Relaxed structures from a DFT study of interstitial H in amorphous Ga-Zn oxide (Ga:Zn = 1:2)

They can include metastable forms and reference structures, such as a clean host or a free molecule. Learned potentials proposed many of the starting structures, and made any amorphous part.

A periodic cell (Ga24HO84Zn48, charge +1), relaxed in r2SCAN:
157
Lattice="12.448 0 0 0 12.448 0 0 0 12.448" pbc="T T T"
Zn 6.123 10.568 0.031
O 6.511 0.074 0.094
Zn 8.969 2.832 0.055
Zn 12.315 10.478 0.085
Zn 6.667 4.517 0.186
Zn 9.345 9.069 0.245
O 11.377 12.141 0.209
Ga 8.373 12.306 0.194
Ga 11.661 4.367 0.442
O 10.629 5.919 0.423
Zn 4.797 7.336 0.512
O 10.764 2.823 0.708
Zn 11.867 7.39 0.78
O 2.987 12.326 0.776
Zn 12.021 1.401 0.912
Ga 2.466 1.617 0.897
O 7.181 2.785 0.901
O 2.956 7.679 0.87
O 4.04 2.575 1.086
O 5.837 9.015 1.112
Zn 5.669 1.431 1.222
O 6.137 6.063 1.224
Zn 7.316 7.611 1.219
Zn 2.203 10.687 1.536
O 0.524 4.81 1.59
H 9.243 5.658 1.853
O 9.001 12.033 1.855
O 8.815 8.44 2.001
O 1.153 1.903 2.217
O 0.317 10.694 2.157
Zn 10.834 11.55 2.224
O 8.73 5.159 2.507
O 0.061 7.825 2.535
Zn 2.543 7.362 2.729
Ga 5.047 9.494 2.741
Zn 7.484 2.608 2.841
O 3.502 10.459 2.872
O 6.435 0.935 2.999
Zn 4.294 3.26 3.003
Ga 1.05 3.801 3.004
Zn 6.814 5.494 2.989
Zn 7.637 11.856 3.17
O 2.776 4.419 3.279
O 4.444 7.809 3.309
O 11.473 0.57 3.403
O 9.256 2.506 3.418
Ga 12.329 9.447 3.431
O 6.373 10.48 3.51
O 10.556 10.014 3.634
O 6.092 3.815 3.676
Ga 9.181 8.591 3.744
Ga 0.746 0.993 3.825
Zn 9.834 4.279 3.822
Zn 11.968 6.444 3.808
Zn 3.491 11.987 4.001
O 3.882 1.625 4.107
O 11.784 4.558 4.086
O 7.109 6.898 4.285
Ga 10.08 1.26 4.379
O 1.638 6.811 4.395
O 10.22 7.234 4.539
O 1.076 2.642 4.642
O 1.658 12.171 4.68
Zn 5.641 0.982 4.769
Ga 5.427 7.397 4.846
Zn 2.884 5.402 4.901
O 8.961 12.325 4.881
O 0.491 9.404 5.2
O 8.347 9.366 5.205
Zn 6.464 10.33 5.415
Zn 9.845 10.691 5.382
Zn 2.854 2.404 5.517
O 8.593 4.391 5.52
Zn 8.532 6.333 5.468
Zn 6.741 3.686 5.553
O 4.611 5.946 5.581
O 4.692 11.823 5.571
Zn 12.135 3.525 5.676
O 10.801 2.077 5.893
Ga 1.128 7.791 5.893
O 5.368 8.834 5.926
O 6.831 1.717 6.114
Zn 0.89 11.176 6.14
Zn 10.719 7.915 6.404
O 2.886 4.188 6.528
Zn 8.199 0.426 6.63
O 12.234 6.782 6.662
Zn 9.457 3.327 6.903
Zn 3.882 9.324 6.972
O 10.335 9.77 7.03
O 7.323 11.137 7.043
Ga 3.606 12.268 6.986
O 8.97 7.279 7.124
O 2.46 7.974 7.11
O 2.693 1.407 7.222
Ga 4.459 5.072 7.186
O 5.827 3.914 7.305
Zn 8.28 9.172 7.271
O 2.485 10.798 7.273
O 11.97 12.107 7.338
O 12.431 3.202 7.56
Ga 11.408 1.455 7.756
O 9.42 1.484 7.896
Zn 5.92 2.059 7.858
Zn 1.883 3.312 7.9
O 10.163 4.724 8.031
Zn 12 5.285 8.02
O 4.937 0.358 8.256
Ga 11.245 10.694 8.344
Ga 6.07 11.295 8.404
O 4.935 9.904 8.509
O 4.02 6.087 8.633
Ga 9.189 6.171 8.571
Ga 2.445 7.051 8.674
O 1.114 5.841 9.066
O 7.867 9.115 9.208
O 12.42 9.549 9.185
Zn 1.791 10.283 9.17
Zn 3.059 1.128 9.273
O 7.541 5.937 9.306
Zn 8.53 1.207 9.556
O 6.907 2.267 9.56
O 11.769 1.471 9.659
O 2.185 2.851 9.71
O 10.089 11.32 9.661
O 7.211 11.968 9.725
Zn 7.112 4.165 9.906
O 10.301 6.783 9.98
O 2.627 8.411 9.996
O 2.269 11.937 9.976
Ga 8.441 10.587 10.075
Zn 4.546 9.112 10.182
Zn 7.13 7.61 10.256
Zn 11.657 8.16 10.349
Ga 0.573 2.509 10.535
Zn 4.539 5.817 10.495
Zn 6.03 0.918 10.749
Zn 10.887 0.256 10.88
Ga 1.269 5.448 10.905
O 4.149 1.265 11
O 5.31 7.536 11.015
O 12.389 4.191 11.133
O 5.518 4.26 11.074
O 4.63 10.661 11.32
O 9.09 1.066 11.435
Zn 3.849 3.267 11.429
O 2.951 5.07 11.412
O 8.473 4.483 11.511
Ga 9.398 6.086 11.493
Ga 3.332 11.926 11.457
O 0.627 7.117 11.565
Ga 2.063 8.286 11.831
O 8.282 7.518 11.897
O 8.252 10.528 11.928
O 1.109 1.738 12.094
O 11.17 8.952 12.153
O 1.701 10.036 12.171

A periodic cell (Ga24HO84Zn48, charge +1), relaxed in HSE06:
157
Lattice="12.448 0 0 0 12.448 0 0 0 12.448" pbc="T T T"
Zn 8.971 2.833 0.045
Zn 6.125 10.569 0.021
O 6.516 0.078 0.084
Zn 12.314 10.466 0.099
Zn 6.674 4.527 0.189
Zn 9.337 9.067 0.243
O 11.39 12.141 0.207
Ga 8.372 12.3 0.184
Ga 11.663 4.363 0.432
O 10.627 5.907 0.423
Zn 4.81 7.348 0.505
O 10.767 2.822 0.689
Zn 11.861 7.381 0.786
O 2.977 12.327 0.762
Zn 12.028 1.406 0.894
Ga 2.463 1.612 0.896
O 7.187 2.793 0.903
O 2.964 7.665 0.866
O 4.035 2.567 1.084
O 5.84 9.025 1.117
Zn 5.684 1.434 1.22
O 6.144 6.07 1.233
Zn 7.318 7.619 1.222
Zn 2.205 10.688 1.529
O 0.525 4.785 1.578
O 8.998 12.015 1.838
H 9.25 5.641 1.855
O 8.813 8.449 2.006
O 1.151 1.892 2.212
O 0.319 10.685 2.162
Zn 10.836 11.557 2.227
O 8.734 5.172 2.522
O 0.035 7.821 2.546
Zn 2.575 7.351 2.731
Ga 5.054 9.502 2.745
Zn 7.486 2.612 2.841
O 3.514 10.467 2.857
O 6.438 0.939 2.998
Zn 4.288 3.257 3.006
Ga 1.046 3.794 2.997
Zn 6.812 5.493 2.996
Zn 7.638 11.862 3.159
O 2.766 4.412 3.282
O 4.455 7.822 3.317
O 11.47 0.565 3.414
O 9.258 2.502 3.422
Ga 12.328 9.442 3.431
O 6.375 10.487 3.514
O 10.562 10.012 3.637
O 6.09 3.812 3.678
Ga 9.201 8.592 3.74
Ga 0.743 0.986 3.813
Zn 9.831 4.274 3.828
Zn 11.967 6.444 3.831
Zn 3.487 11.972 4.016
O 3.884 1.625 4.107
O 11.789 4.553 4.079
O 7.087 6.875 4.311
Ga 10.08 1.26 4.382
O 1.647 6.824 4.394
O 10.215 7.234 4.544
O 1.073 2.631 4.625
O 1.654 12.176 4.676
Zn 5.637 0.984 4.766
Zn 2.864 5.392 4.905
Ga 5.416 7.393 4.857
O 8.966 12.328 4.884
O 0.493 9.405 5.196
O 8.356 9.35 5.202
Zn 6.479 10.305 5.413
Zn 9.838 10.686 5.376
Zn 2.844 2.39 5.51
O 8.597 4.395 5.53
Zn 8.528 6.341 5.478
Zn 6.746 3.69 5.557
O 4.579 5.96 5.59
O 4.686 11.832 5.577
Zn 12.134 3.498 5.659
O 10.791 2.074 5.896
Ga 1.136 7.801 5.889
O 5.36 8.833 5.925
O 6.827 1.72 6.114
Zn 0.898 11.181 6.142
Zn 10.719 7.916 6.401
O 2.875 4.178 6.524
Zn 8.195 0.431 6.621
O 12.242 6.787 6.642
Zn 9.469 3.337 6.912
Zn 3.884 9.323 6.982
O 10.337 9.775 7.03
O 7.328 11.136 7.038
Ga 3.613 12.268 6.996
O 8.982 7.277 7.135
O 2.449 7.988 7.122
O 2.7 1.402 7.222
Ga 4.439 5.067 7.179
O 5.806 3.917 7.293
Zn 8.296 9.169 7.28
O 2.487 10.808 7.279
O 11.968 12.11 7.345
O 12.42 3.198 7.55
Ga 11.402 1.454 7.762
O 9.423 1.486 7.898
Zn 5.923 2.068 7.855
Zn 1.871 3.279 7.884
O 10.172 4.732 8.038
Zn 12.008 5.292 8.01
O 4.942 0.358 8.256
Ga 11.24 10.699 8.343
Ga 6.074 11.297 8.391
O 4.944 9.909 8.51
O 4.001 6.08 8.624
Ga 9.197 6.172 8.579
Ga 2.44 7.057 8.677
O 1.101 5.867 9.074
O 7.868 9.122 9.212
O 12.408 9.561 9.192
Zn 1.779 10.291 9.176
Zn 3.048 1.131 9.283
O 7.551 5.935 9.303
Zn 8.528 1.209 9.554
O 6.911 2.272 9.555
O 11.77 1.474 9.662
O 2.171 2.848 9.697
O 10.085 11.32 9.658
O 7.212 11.968 9.711
Zn 7.113 4.169 9.921
O 10.295 6.787 9.989
O 2.627 8.404 10.005
O 2.275 11.937 9.986
Ga 8.439 10.594 10.068
Zn 4.538 9.118 10.181
Zn 7.137 7.605 10.254
Zn 11.658 8.162 10.363
Ga 0.571 2.515 10.532
Zn 4.534 5.821 10.48
Zn 6.03 0.916 10.733
Zn 10.887 0.252 10.879
Ga 1.266 5.452 10.901
O 4.153 1.27 10.999
O 5.311 7.538 11.006
O 12.393 4.194 11.128
O 5.521 4.275 11.081
O 4.629 10.663 11.321
O 9.09 1.059 11.433
O 2.947 5.073 11.397
Zn 3.86 3.282 11.454
O 8.475 4.489 11.511
Ga 9.4 6.088 11.497
Ga 3.347 11.938 11.453
O 0.63 7.114 11.575
Ga 2.064 8.275 11.839
O 8.282 7.513 11.9
O 8.25 10.53 11.916
O 1.119 1.76 12.092
O 11.165 8.946 12.165
O 1.694 10.015 12.181

A periodic cell (Ga24HO84Zn48, charge +1), relaxed in r2SCAN:
157
Lattice="12.448 0 0 0 12.448 0 0 0 12.448" pbc="T T T"
Zn 6.068 10.61 0.007
O 6.513 0.108 0.083
Zn 9.015 2.874 0.09
Zn 12.406 10.503 0.101
Zn 6.644 4.485 0.214
O 11.475 12.191 0.249
Ga 8.373 12.341 0.202
Ga 11.804 4.487 0.412
O 10.682 5.95 0.383
Zn 9.32 9.081 0.355
Zn 11.759 7.516 0.713
O 2.871 12.329 0.723
Ga 2.483 1.646 0.878
O 2.782 7.469 0.927
Zn 12.004 1.453 1.03
O 7.244 2.804 0.989
O 10.811 3.044 1.015
Zn 7.142 7.671 0.952
O 4.068 2.557 1.132
O 5.744 9.075 1.068
Zn 5.707 1.456 1.237
O 6.149 6.01 1.322
Zn 4.585 7.15 1.347
O 0.72 4.903 1.566
Zn 2.267 10.638 1.58
O 9.044 12.116 1.852
H 9.207 5.931 1.956
O 8.684 8.284 2.003
O 0.374 10.577 2.136
Zn 10.861 11.518 2.237
O 1.219 1.966 2.259
Zn 1.708 6.57 2.281
O 8.861 5.173 2.447
O 12.371 7.679 2.521
Ga 5.151 9.576 2.771
Zn 10.239 3.909 2.881
O 3.642 10.582 2.85
O 6.414 0.916 3.032
Zn 7.439 2.596 2.953
Zn 4.308 3.253 3.04
Ga 1.132 3.783 3.045
Zn 6.987 5.447 3.031
O 2.83 4.523 3.211
Zn 7.709 11.901 3.195
O 11.51 0.674 3.308
O 4.73 7.817 3.252
Ga 12.282 9.352 3.401
O 9.215 2.469 3.496
O 10.555 10 3.536
O 6.532 10.46 3.537
O 6.092 3.847 3.725
Ga 8.784 8.303 3.802
Ga 0.784 1.02 3.858
O 11.857 4.419 3.9
Zn 11.784 6.367 3.959
Zn 3.498 12.048 4.037
O 3.894 1.679 4.213
O 7.33 6.921 4.301
Ga 10.111 1.226 4.403
O 1.488 6.625 4.358
O 10.147 7.204 4.583
O 1.64 12.125 4.645
O 1.156 2.648 4.697
Zn 5.647 0.962 4.818
Ga 5.587 7.392 4.83
Zn 2.991 5.498 4.865
O 9 12.294 4.894
O 0.484 9.33 5.165
O 8.328 9.336 5.25
Zn 9.856 10.582 5.253
Zn 6.458 10.373 5.454
Zn 12.107 3.485 5.621
Zn 6.652 3.634 5.634
O 4.74 5.943 5.572
Zn 8.694 6.105 5.558
O 4.715 11.777 5.583
Zn 2.88 2.429 5.678
O 8.433 4.281 5.748
Ga 1.12 7.707 5.824
O 10.85 2.015 5.91
O 5.414 8.815 5.908
Zn 0.919 11.114 6.122
O 6.828 1.651 6.174
Zn 10.704 7.963 6.41
O 2.898 4.276 6.535
O 12.181 6.749 6.605
Zn 8.237 0.387 6.657
Zn 9.415 3.248 6.968
O 2.486 7.87 7.021
Zn 3.91 9.249 6.955
O 10.341 9.804 7.005
Ga 3.663 12.186 7.039
O 7.351 11.119 7.074
Ga 4.495 5.104 7.21
O 8.997 7.256 7.151
O 2.741 1.314 7.251
Zn 8.298 9.161 7.277
O 2.508 10.72 7.267
O 5.734 3.829 7.379
O 12.042 12.101 7.354
O 0.009 3.236 7.521
Ga 11.46 1.447 7.753
O 9.458 1.44 7.933
Zn 5.903 1.984 7.908
Zn 1.837 3.701 8.012
Zn 11.947 5.293 7.956
O 10.158 4.672 8.077
O 4.976 0.271 8.317
Ga 11.257 10.709 8.325
O 4.963 9.844 8.49
Ga 6.121 11.225 8.457
Ga 9.197 6.137 8.583
Ga 2.501 7.039 8.641
O 4.071 6.09 8.679
O 1.182 5.745 8.954
Zn 2.953 1.147 9.222
O 7.91 9.139 9.209
O 12.418 9.532 9.152
Zn 1.788 10.265 9.156
O 7.556 5.909 9.325
Zn 8.545 1.215 9.602
O 6.904 2.244 9.607
O 11.785 1.479 9.667
O 2.163 2.901 9.699
O 10.141 11.318 9.693
O 7.264 11.957 9.759
Zn 7.072 4.153 9.91
O 10.327 6.765 9.976
O 2.636 8.387 9.971
O 2.172 11.952 9.968
Ga 8.497 10.579 10.118
Zn 7.13 7.623 10.194
Zn 4.577 9.116 10.208
Zn 11.618 8.198 10.327
Ga 0.57 2.521 10.534
Zn 4.574 5.939 10.636
Zn 5.952 0.859 10.714
Ga 1.266 5.478 10.825
Zn 10.941 0.237 10.908
O 4.072 1.298 10.963
O 5.391 7.606 11.021
O 12.377 4.224 11.102
O 5.502 4.287 11.103
O 4.669 10.795 11.184
Zn 3.817 3.291 11.304
O 2.932 5.097 11.375
Ga 3.271 11.935 11.421
O 9.169 1.124 11.494
O 8.485 4.476 11.537
Ga 9.402 6.079 11.482
O 0.605 7.131 11.499
O 8.327 7.546 11.841
Ga 2.109 8.217 11.824
O 8.28 10.552 11.97
O 11.138 9.054 12.132
O 1.05 1.894 12.169
O 1.791 9.973 12.189

A periodic cell (Ga24HO84Zn48, charge +1), relaxed in HSE06:
157
Lattice="12.448 0 0 0 12.448 0 0 0 12.448" pbc="T T T"
O 6.515 0.111 0.07
Zn 9.014 2.876 0.085
Zn 12.407 10.495 0.12
Zn 6.645 4.493 0.221
O 11.486 12.194 0.247
Ga 8.368 12.338 0.192
Ga 11.805 4.488 0.411
O 10.679 5.944 0.385
Zn 9.309 9.083 0.356
Zn 11.753 7.506 0.724
O 2.865 12.332 0.701
Ga 2.48 1.641 0.88
O 2.783 7.451 0.921
Zn 12.011 1.459 1.019
O 7.246 2.808 0.987
O 10.814 3.048 1.008
Zn 7.145 7.671 0.96
O 4.064 2.546 1.129
O 5.749 9.083 1.074
Zn 5.717 1.453 1.236
O 6.149 6.016 1.331
Zn 4.589 7.173 1.36
O 0.714 4.9 1.568
Zn 2.279 10.637 1.563
O 9.04 12.104 1.835
H 9.207 5.909 1.943
O 8.677 8.292 2.014
O 0.393 10.575 2.138
Zn 10.863 11.532 2.244
O 1.217 1.962 2.256
Zn 1.703 6.567 2.28
O 8.862 5.169 2.453
O 12.374 7.682 2.529
Ga 5.162 9.59 2.773
O 3.657 10.595 2.832
Zn 7.445 2.59 2.948
Zn 10.238 3.9 2.878
O 6.417 0.917 3.03
Zn 4.303 3.245 3.044
Ga 1.127 3.78 3.041
Zn 6.985 5.44 3.034
O 2.821 4.511 3.215
Zn 7.714 11.906 3.189
O 11.509 0.68 3.317
O 4.74 7.837 3.257
Ga 12.294 9.359 3.398
O 9.218 2.464 3.506
O 10.582 10.018 3.533
O 6.535 10.47 3.545
O 6.096 3.839 3.724
Ga 0.783 1.018 3.85
Ga 8.763 8.268 3.809
O 11.86 4.416 3.894
Zn 11.788 6.366 3.968
Zn 3.49 12.031 4.052
O 3.893 1.676 4.218
O 7.317 6.91 4.312
Ga 10.113 1.226 4.411
O 1.49 6.63 4.364
O 10.139 7.194 4.582
O 1.633 12.129 4.643
O 1.154 2.639 4.685
Zn 5.64 0.958 4.813
Ga 5.577 7.392 4.834
Zn 2.976 5.484 4.867
O 9.009 12.295 4.895
O 0.493 9.33 5.161
O 8.333 9.319 5.245
Zn 9.849 10.571 5.235
Zn 6.461 10.356 5.457
Zn 12.109 3.463 5.61
Zn 6.663 3.627 5.636
O 4.723 5.951 5.569
Zn 8.686 6.105 5.577
O 4.71 11.776 5.588
Zn 2.869 2.416 5.68
O 8.435 4.282 5.769
Ga 1.124 7.713 5.823
O 10.847 2.01 5.919
O 5.411 8.808 5.911
Zn 0.928 11.119 6.125
O 6.824 1.645 6.17
Zn 10.699 7.964 6.399
O 2.892 4.269 6.534
Zn 8.236 0.387 6.647
O 12.182 6.758 6.594
Zn 9.427 3.257 6.985
O 2.477 7.876 7.029
Zn 3.91 9.246 6.962
O 10.344 9.808 6.999
Ga 3.673 12.181 7.05
O 7.357 11.115 7.07
Ga 4.485 5.101 7.197
O 9.006 7.254 7.161
O 2.753 1.304 7.252
Zn 8.311 9.161 7.281
O 2.511 10.726 7.273
O 5.717 3.827 7.362
O 12.039 12.104 7.363
O 0.001 3.242 7.515
Ga 11.456 1.445 7.759
O 9.462 1.44 7.936
Zn 5.91 1.99 7.903
Zn 11.949 5.303 7.945
Zn 1.824 3.711 8.012
O 10.163 4.684 8.088
O 4.988 0.269 8.314
Ga 11.25 10.71 8.321
Ga 6.128 11.225 8.446
O 4.968 9.851 8.486
Ga 9.203 6.144 8.594
Ga 2.499 7.039 8.641
O 4.06 6.083 8.663
O 1.179 5.751 8.955
Zn 2.931 1.154 9.22
O 7.913 9.145 9.212
O 12.405 9.541 9.158
Zn 1.774 10.275 9.159
O 7.567 5.91 9.329
Zn 8.543 1.216 9.602
O 6.91 2.249 9.6
O 11.786 1.484 9.67
O 2.147 2.902 9.693
O 10.139 11.315 9.691
O 7.267 11.956 9.748
Zn 7.079 4.157 9.93
O 10.321 6.774 9.987
O 2.633 8.372 9.978
O 2.176 11.955 9.972
Ga 8.496 10.585 10.113
Zn 7.136 7.623 10.195
Zn 4.566 9.121 10.2
Zn 11.618 8.206 10.346
Ga 0.566 2.528 10.537
Zn 4.575 5.942 10.617
Zn 5.953 0.861 10.698
Ga 1.265 5.478 10.821
Zn 10.94 0.233 10.907
O 4.075 1.307 10.951
O 5.391 7.612 11
O 12.381 4.227 11.107
O 5.506 4.298 11.11
O 4.663 10.794 11.185
Zn 3.826 3.302 11.318
O 2.93 5.101 11.356
Ga 3.288 11.956 11.408
O 9.169 1.12 11.493
O 8.488 4.483 11.541
Ga 9.402 6.084 11.487
O 0.605 7.123 11.502
Ga 2.105 8.205 11.828
O 8.326 7.543 11.85
O 8.276 10.554 11.96
O 1.058 1.914 12.17
O 11.134 9.048 12.153
O 1.783 9.951 12.191
Zn 6.068 10.608 12.441

A periodic cell (Ga24HO84Zn48, charge +1), relaxed in r2SCAN:
157
Lattice="12.448 0 0 0 12.448 0 0 0 12.448" pbc="T T T"
O 6.531 0.084 0.116
Zn 8.971 2.856 0.085
Zn 12.301 10.512 0.106
Zn 6.128 10.578 0.053
Zn 6.696 4.533 0.215
O 11.38 12.198 0.238
Ga 8.396 12.315 0.216
Zn 9.348 9.053 0.275
Ga 11.752 4.417 0.367
O 10.698 5.939 0.382
Zn 4.808 7.314 0.538
Zn 11.886 7.426 0.784
O 2.921 12.331 0.775
Ga 2.435 1.629 0.885
O 2.967 7.67 0.881
Zn 11.973 1.454 1
O 7.199 2.807 0.976
O 10.734 2.999 0.997
O 4.03 2.563 1.088
O 5.838 9.021 1.127
Zn 5.684 1.445 1.238
Zn 7.299 7.618 1.232
O 6.148 6.053 1.279
O 0.686 4.774 1.446
Zn 2.175 10.685 1.569
O 9.005 12.043 1.884
O 8.851 8.352 2.023
H 9.164 5.993 2.056
O 1.165 1.93 2.237
O 0.279 10.678 2.178
Zn 10.829 11.547 2.274
O 8.793 5.187 2.44
O 0.009 7.798 2.566
Zn 2.586 7.31 2.736
Ga 5.046 9.489 2.762
Zn 7.419 2.606 2.944
Zn 10.224 3.97 2.874
O 3.506 10.466 2.873
O 6.41 0.914 3.023
Zn 4.29 3.249 3.003
Ga 1.109 3.84 2.959
Zn 6.88 5.447 3.041
Zn 7.631 11.85 3.191
O 2.819 4.46 3.271
O 4.472 7.798 3.336
O 11.456 0.666 3.357
Ga 12.283 9.42 3.447
O 9.194 2.522 3.487
O 6.386 10.459 3.529
O 6.05 3.82 3.726
O 10.518 10.004 3.66
Ga 0.741 1.032 3.848
Ga 9.114 8.553 3.789
O 11.855 4.497 3.883
Zn 11.906 6.431 3.859
Zn 3.459 11.988 4.012
O 3.866 1.616 4.112
O 7.186 6.924 4.263
Ga 10.053 1.265 4.405
O 1.662 6.795 4.384
O 10.2 7.22 4.565
O 1.103 2.667 4.66
O 1.615 12.158 4.665
Zn 5.611 0.956 4.794
Zn 2.934 5.415 4.912
Ga 5.492 7.376 4.857
O 8.949 12.325 4.903
O 0.476 9.387 5.206
O 8.325 9.373 5.241
Zn 8.606 6.2 5.445
Zn 6.448 10.33 5.442
Zn 9.825 10.681 5.41
Zn 2.867 2.42 5.53
Zn 12.075 3.522 5.588
O 4.681 5.916 5.605
O 4.664 11.79 5.579
Zn 6.614 3.68 5.653
O 8.375 4.367 5.769
O 10.788 2.073 5.899
Ga 1.132 7.772 5.872
O 5.385 8.807 5.946
Zn 0.88 11.159 6.143
O 6.759 1.681 6.163
Zn 10.717 7.897 6.429
O 2.868 4.215 6.534
O 12.229 6.723 6.578
Zn 8.168 0.43 6.654
Zn 9.406 3.324 6.937
Zn 3.888 9.303 6.978
Ga 3.601 12.245 7.006
O 8.977 7.252 7.123
O 2.447 7.971 7.105
O 10.331 9.755 7.051
O 7.311 11.132 7.068
O 2.715 1.401 7.222
Ga 4.426 5.082 7.231
Zn 8.268 9.126 7.286
O 2.473 10.783 7.283
O 11.96 12.103 7.334
O 5.713 3.858 7.429
O 12.424 3.207 7.5
Ga 11.396 1.461 7.735
O 9.413 1.468 7.913
Zn 5.877 2.013 7.919
Zn 1.862 3.276 7.869
Zn 12.015 5.256 7.996
O 10.189 4.701 8.072
O 4.914 0.309 8.303
Ga 11.241 10.695 8.351
Ga 6.075 11.263 8.44
O 4.929 9.878 8.528
Ga 9.191 6.145 8.569
O 4.018 6.138 8.655
Ga 2.434 7.08 8.686
O 1.1 5.871 9.056
O 7.853 9.117 9.228
O 12.416 9.549 9.193
Zn 1.785 10.285 9.179
Zn 3.071 1.12 9.285
O 7.547 5.924 9.328
Zn 8.543 1.21 9.588
O 11.763 1.467 9.643
O 6.909 2.247 9.602
O 2.177 2.835 9.685
O 10.095 11.32 9.684
O 7.219 11.959 9.756
Zn 7.097 4.154 9.905
O 10.282 6.801 9.986
O 2.624 8.432 10.013
O 2.249 11.942 9.997
Ga 8.451 10.577 10.098
Zn 4.551 9.104 10.211
Zn 7.138 7.596 10.271
Zn 11.649 8.159 10.355
Ga 0.578 2.491 10.508
Zn 4.545 5.816 10.503
Zn 6.021 0.897 10.771
Zn 10.913 0.25 10.886
Ga 1.273 5.447 10.881
O 4.14 1.263 11.024
O 5.317 7.53 11.044
O 12.364 4.185 11.057
O 5.534 4.272 11.112
O 4.637 10.672 11.335
O 2.949 5.049 11.388
O 9.129 1.11 11.485
Zn 3.876 3.269 11.467
O 8.495 4.475 11.525
Ga 9.409 6.088 11.505
Ga 3.316 11.914 11.474
O 0.636 7.116 11.562
Ga 2.063 8.288 11.849
O 8.282 7.512 11.919
O 8.274 10.535 11.957
O 1.029 1.805 12.132
O 11.172 8.978 12.159
O 1.687 10.032 12.203

A periodic cell (Ga24HO84Zn48, charge +1), relaxed in HSE06:
157
Lattice="12.448 0 0 0 12.448 0 0 0 12.448" pbc="T T T"
Zn 6.13 10.578 0.043
O 6.536 0.086 0.106
Zn 8.971 2.856 0.08
Zn 12.3 10.501 0.118
Zn 6.705 4.543 0.223
O 11.392 12.198 0.234
Ga 8.394 12.31 0.206
Zn 9.34 9.049 0.272
Ga 11.758 4.415 0.359
O 10.702 5.929 0.382
Zn 4.819 7.327 0.528
Zn 11.883 7.419 0.789
O 2.914 12.332 0.76
Ga 2.432 1.624 0.885
O 2.974 7.661 0.875
Zn 11.981 1.46 0.981
O 7.202 2.811 0.977
O 10.739 3.002 0.983
O 4.025 2.554 1.087
O 5.842 9.031 1.132
Zn 5.697 1.445 1.238
Zn 7.299 7.626 1.239
O 6.151 6.061 1.286
O 0.69 4.751 1.436
Zn 2.179 10.687 1.558
O 9.002 12.021 1.867
O 8.853 8.351 2.03
H 9.157 5.996 2.066
O 1.161 1.916 2.232
O 0.282 10.671 2.182
Zn 10.832 11.556 2.277
O 8.788 5.188 2.437
O 12.438 7.795 2.575
Zn 2.614 7.312 2.738
Ga 5.053 9.497 2.766
Zn 7.423 2.606 2.943
Zn 10.219 3.97 2.863
O 3.516 10.471 2.858
O 6.413 0.918 3.023
Zn 4.285 3.242 3.01
Ga 1.104 3.829 2.951
Zn 6.873 5.447 3.047
Zn 7.633 11.857 3.183
O 2.807 4.443 3.278
O 4.48 7.813 3.343
O 11.452 0.656 3.374
Ga 12.286 9.416 3.447
O 9.201 2.517 3.483
O 6.386 10.468 3.534
O 6.051 3.814 3.727
O 10.525 10.003 3.662
Ga 0.738 1.022 3.838
Ga 9.145 8.559 3.784
O 11.859 4.492 3.87
Zn 11.908 6.428 3.876
Zn 3.454 11.97 4.027
O 3.866 1.612 4.114
O 7.159 6.9 4.288
Ga 10.052 1.268 4.41
O 1.671 6.81 4.383
O 1.096 2.651 4.646
O 10.199 7.217 4.568
O 1.61 12.159 4.662
Zn 5.605 0.954 4.793
Zn 2.91 5.404 4.914
Ga 5.476 7.371 4.867
O 8.954 12.329 4.906
O 0.477 9.388 5.202
O 8.337 9.356 5.236
Zn 6.463 10.302 5.44
Zn 9.817 10.678 5.406
Zn 2.854 2.406 5.524
Zn 8.589 6.214 5.463
Zn 12.072 3.498 5.572
O 4.646 5.928 5.611
O 4.657 11.795 5.586
Zn 6.623 3.682 5.658
O 8.377 4.375 5.787
O 10.776 2.073 5.904
Ga 1.14 7.781 5.868
O 5.376 8.804 5.945
Zn 0.887 11.165 6.146
O 6.756 1.679 6.162
Zn 10.719 7.898 6.425
O 2.852 4.205 6.529
Zn 8.166 0.434 6.647
O 12.238 6.728 6.561
Zn 9.416 3.337 6.949
Zn 3.889 9.303 6.988
Ga 3.607 12.245 7.015
O 8.992 7.252 7.138
O 2.435 7.986 7.115
O 10.334 9.761 7.05
O 7.316 11.129 7.063
O 2.721 1.395 7.222
Ga 4.402 5.076 7.221
Zn 8.285 9.123 7.296
O 2.474 10.793 7.29
O 11.955 12.107 7.34
O 5.686 3.857 7.411
O 12.412 3.204 7.49
Ga 11.388 1.461 7.74
O 9.415 1.469 7.915
Zn 5.882 2.022 7.915
Zn 1.85 3.248 7.855
Zn 12.024 5.261 7.985
O 10.198 4.712 8.082
O 4.919 0.31 8.302
Ga 11.236 10.7 8.35
Ga 6.078 11.266 8.426
O 4.938 9.884 8.527
O 4 6.129 8.644
Ga 9.201 6.148 8.58
Ga 2.43 7.086 8.687
O 1.09 5.893 9.062
O 7.856 9.122 9.233
O 12.405 9.562 9.199
Zn 1.774 10.294 9.185
Zn 3.062 1.124 9.292
O 7.559 5.922 9.329
Zn 8.54 1.212 9.587
O 11.763 1.47 9.645
O 6.913 2.253 9.597
O 2.163 2.831 9.673
O 10.091 11.32 9.682
O 7.219 11.959 9.742
Zn 7.106 4.159 9.928
O 10.276 6.808 9.999
O 2.625 8.426 10.019
O 2.256 11.943 10.005
Ga 8.448 10.584 10.091
Zn 4.543 9.111 10.207
Zn 7.146 7.592 10.271
Zn 11.651 8.162 10.368
Ga 0.577 2.496 10.505
Zn 4.543 5.819 10.487
Zn 6.022 0.896 10.757
Zn 10.912 0.246 10.883
Ga 1.273 5.45 10.876
O 4.145 1.269 11.022
O 5.318 7.534 11.033
O 12.372 4.187 11.055
O 5.54 4.289 11.122
O 4.636 10.674 11.336
O 2.947 5.053 11.372
O 9.129 1.104 11.485
Zn 3.892 3.287 11.498
O 8.499 4.481 11.529
Ga 9.413 6.09 11.514
Ga 3.334 11.93 11.467
O 0.641 7.112 11.568
O 8.282 7.506 11.926
Ga 2.065 8.279 11.853
O 8.273 10.536 11.945
O 1.038 1.823 12.129
O 11.167 8.972 12.171
O 1.678 10.013 12.21
